Relaxed structures: R-3c LaAlO3(10-14) on R-3m RbLaO2(10-14)

2 cells of LaAlO3(10-14) on 3 of RbLaO2(10-14), with [20-2-1] along [20-2-1]; the film is strained by +4.4% and +3.0% in the plane and −1.5% along its normal. The learned potential PET-MAD placed the film on the substrate, for up to three pairs of terminations. DFT then relaxed up to 6 Å on each side of the interface, with the rest of the substrate held and the rest of the film rigid, and the same atoms of each slab alone.

The strained slab of R-3c LaAlO3(10-14) alone (28 Al, 28 La and 84 O atoms), relaxed in r2SCAN+rVV10:
140
Lattice="0 7.7844 0 -11.1671 0 0 0 0 32" pbc="T T F"
O -8.274 3.693 7.115
O -2.69 3.693 7.115
O -10.382 7.585 7.115
O -4.799 7.585 7.115
La -9.288 1.679 8.033
La -3.705 1.679 8.033
La -9.369 5.572 8.033
La -3.785 5.572 8.033
O -6.669 1.687 8.105
O -1.086 1.686 8.105
O -6.404 5.58 8.106
O -0.82 5.58 8.106
Al -6.786 3.66 8.166
Al -1.202 3.66 8.166
Al -6.287 7.553 8.166
Al -0.704 7.552 8.166
O -10.614 3.54 9.147
O -5.031 3.54 9.147
O -8.043 7.432 9.147
O -2.459 7.432 9.147
O -7.781 3.758 9.647
O -2.197 3.758 9.647
O -10.876 7.65 9.646
O -5.292 7.65 9.646
O -9.143 1.704 10.704
La -6.541 1.714 10.736
O -3.56 1.704 10.704
La -0.958 1.714 10.736
Al -9.295 3.656 10.729
Al -3.712 3.656 10.729
O -9.514 5.596 10.704
La -6.532 5.606 10.736
O -3.93 5.596 10.704
La -0.948 5.606 10.736
Al -9.362 7.548 10.729
Al -3.778 7.548 10.729
O -10.77 3.527 11.986
O -5.186 3.526 11.986
O -7.888 7.418 11.986
O -2.304 7.418 11.986
O -7.996 3.802 12.113
O -2.412 3.802 12.113
O -10.663 7.694 12.112
O -5.079 7.694 12.112
La -9.321 1.713 13.37
O -6.733 1.712 13.369
La -3.738 1.713 13.37
O -1.15 1.712 13.369
Al -6.537 3.659 13.37
Al -0.953 3.659 13.37
La -9.336 5.604 13.37
O -6.341 5.605 13.37
La -3.752 5.604 13.37
O -0.758 5.605 13.37
Al -6.537 7.55 13.37
Al -0.953 7.55 13.37
O -8.03 3.793 14.594
O -2.446 3.793 14.594
O -10.626 7.684 14.592
O -5.043 7.684 14.592
O -10.821 3.517 14.777
O -5.238 3.517 14.777
O -7.835 7.411 14.778
O -2.251 7.411 14.778
O -9.133 1.705 16.001
La -6.544 1.704 16.001
O -3.55 1.705 16.001
La -0.96 1.704 16.001
Al -9.329 3.651 16.001
Al -3.745 3.651 16.001
O -9.525 5.597 16
La -6.529 5.598 16.001
O -3.942 5.597 16
La -0.946 5.598 16.001
Al -9.329 7.543 16.001
Al -3.745 7.543 16.001
O -7.835 3.784 17.224
O -2.251 3.784 17.224
O -10.822 7.677 17.225
O -5.238 7.677 17.225
O -10.627 3.511 17.409
O -5.043 3.511 17.409
O -8.029 7.402 17.408
O -2.446 7.402 17.408
La -9.321 1.698 18.632
O -6.733 1.698 18.631
La -3.738 1.698 18.632
O -1.15 1.698 18.631
Al -6.537 3.644 18.632
Al -0.953 3.644 18.632
La -9.336 5.589 18.632
O -6.341 5.59 18.632
La -3.752 5.589 18.632
O -0.758 5.59 18.632
Al -6.537 7.536 18.632
Al -0.953 7.536 18.632
O -10.656 3.508 19.88
O -5.072 3.508 19.88
O -8.001 7.403 19.88
O -2.417 7.403 19.88
O -7.888 3.774 20.006
O -2.304 3.774 20.006
O -10.769 7.667 20.006
O -5.186 7.667 20.006
O -9.143 1.706 21.287
La -6.541 1.688 21.263
O -3.559 1.706 21.287
La -0.958 1.688 21.263
Al -9.359 3.644 21.268
Al -3.775 3.644 21.268
O -9.513 5.598 21.285
La -6.532 5.58 21.264
O -3.929 5.598 21.285
La -0.948 5.58 21.264
Al -9.298 7.536 21.267
Al -3.715 7.536 21.267
O -10.871 3.541 22.349
O -5.287 3.541 22.349
O -7.786 7.431 22.349
O -2.203 7.431 22.349
O -8.038 3.769 22.845
O -2.454 3.769 22.845
O -10.62 7.66 22.843
O -5.037 7.66 22.843
Al -6.288 3.639 23.829
Al -0.705 3.639 23.829
Al -6.782 7.531 23.829
Al -1.198 7.531 23.829
O -6.687 1.724 23.89
O -1.103 1.724 23.89
O -6.386 5.617 23.892
O -0.803 5.617 23.892
La -9.275 1.73 23.956
La -3.692 1.73 23.956
La -9.376 5.625 23.955
La -3.793 5.625 23.955
O -10.382 3.598 24.885
O -4.798 3.598 24.885
O -8.277 7.492 24.883
O -2.694 7.492 24.883
